Relaxed surfaces of As2Te3 (C2/m)

Miller indices refer to the conventional cell with roughly a = 14.9 Å, b = 4.0 Å, c = 10.1 Å, beta = 95.5°. A slab's termination, or an adsorbate's site, needn't be the most stable one. Unless it was free, the lattice is the bulk crystal's, which may come from another functional.

A (100) slab (8 As and 12 Te atoms), relaxed in r2SCAN:
20
Lattice="4.0287 0 0 0 10.1924 0 0 0 28.0422" pbc="T T F"
Te 0 6.217 7.166
As 2.014 4.853 8.385
Te 2.014 9.536 8.508
As 0 7.916 9.644
Te 0 2.531 9.841
Te 2.014 6.042 10.724
As 2.014 0.68 10.916
Te 0 9.239 12.054
As 0 3.765 12.158
Te 2.014 2.383 13.388
Te 2.014 6.764 14.654
As 0 5.382 15.884
Te 0 10.101 15.989
As 2.014 8.467 17.127
Te 2.014 3.105 17.318
Te 0 6.617 18.202
As 0 1.232 18.398
Te 2.014 9.804 19.534
As 2.014 4.295 19.657
Te 0 2.931 20.876

A (401) slab (16 As and 24 Te atoms), relaxed in r2SCAN:
40
Lattice="4.0287 0 0 -2.0144 22.2122 0 0 0 28.3595" pbc="T T F"
Te 0.001 1.112 7.128
Te 2.014 4.694 7.32
Te 0.001 8.215 7.631
As 2.015 0.232 8.727
As 0 3.54 8.934
As 2.015 6.732 9.133
As 0.002 9.954 9.542
Te 2.015 2.112 10.557
Te 2.015 13.551 10.575
Te 0 17.176 10.672
Te 0.001 5.571 10.78
Te 2.015 20.666 10.842
Te 2.016 9.005 11.085
As 0 12.696 12.199
As 2.014 16.034 12.297
As 0 19.266 12.462
As 0.001 0.377 12.632
Te 0 14.647 13.957
Te 2.014 4.069 14.112
Te 2.015 18.119 14.091
Te 0 21.686 14.247
Te -0.001 7.637 14.268
Te 2.014 11.109 14.402
As -0.001 3.167 15.728
As 2.014 6.49 15.897
As 0 9.722 16.062
As 2.014 13.06 16.161
Te -0.002 16.751 17.275
Te 0 5.09 17.518
Te 2.013 20.185 17.58
Te 2.014 8.58 17.687
Te 2.014 1.431 17.803
Te 0 12.205 17.785
As 2.012 15.802 18.818
As -0.001 19.024 19.226
As 0 0.004 19.425
As 2.014 3.312 19.633
Te 2.013 17.541 20.729
Te 0 21.062 21.04
Te -0.001 2.432 21.231

A (40-1) slab (12 As and 18 Te atoms), relaxed in r2SCAN:
30
Lattice="4.0287 0 0 2.0144 21.2318 0 0 0 29.5754" pbc="T T F"
Te 4.029 11.031 7.097
As 2.014 9.328 7.68
Te 2.014 13.464 9.529
As 4.029 11.527 10.05
Te 2.014 9.412 10.255
Te 4.029 20.387 10.798
As 2.014 18.688 11.483
Te 4.029 15.964 11.902
As 2.014 13.853 12.246
Te 4.029 11.924 12.747
Te 4.029 1.807 13.165
As 4.029 21.133 13.697
Te 2.014 19.012 14.078
Te 2.014 8.83 14.389
As 4.029 16.27 14.507
As 4.029 7.123 15.069
Te 2.014 14.564 15.186
Te 2.014 4.381 15.498
As 4.029 2.261 15.879
Te 2.014 0.354 16.411
Te 4.029 11.469 16.828
As 2.014 9.54 17.329
Te 4.029 7.429 17.673
As 2.014 4.705 18.092
Te 4.029 3.006 18.778
Te 2.014 13.982 19.32
As 4.029 11.867 19.526
Te 2.014 9.929 20.047
As 2.014 14.065 21.895
Te 4.029 12.362 22.479

A (201) slab (12 As and 18 Te atoms), relaxed in r2SCAN:
30
Lattice="4.0287 0 0 -2.0144 13.0797 0 0 0 30.4783" pbc="T T F"
Te 2.013 8.571 7.194
Te -0.001 5.089 7.83
Te 2.014 1.543 8.628
As 2.012 10.76 8.57
As -0.001 7.534 9.033
As 2.013 4.395 9.694
Te -0.003 10.262 10.31
As 0 1.132 10.409
Te 2.013 6.844 10.928
Te -0.001 3.455 11.641
Te 2.014 0.145 12.961
Te 2.014 9.822 13.708
As 2.014 2.478 14.183
Te 0.001 6.313 14.503
As 2.014 12.301 14.897
As 0 9.128 15.581
Te -0.001 2.037 15.975
As 2.015 5.872 16.295
Te 0 11.608 16.77
Te 2.014 8.205 17.517
Te 0.001 4.895 18.838
Te 2.015 1.505 19.551
As 0 7.218 20.069
Te 2.018 11.167 20.168
As 2.015 3.955 20.784
As 0.001 0.816 21.446
Te 2.014 6.807 21.85
As 0.002 10.669 21.908
Te 0.001 3.261 22.648
Te 0.001 12.858 23.285
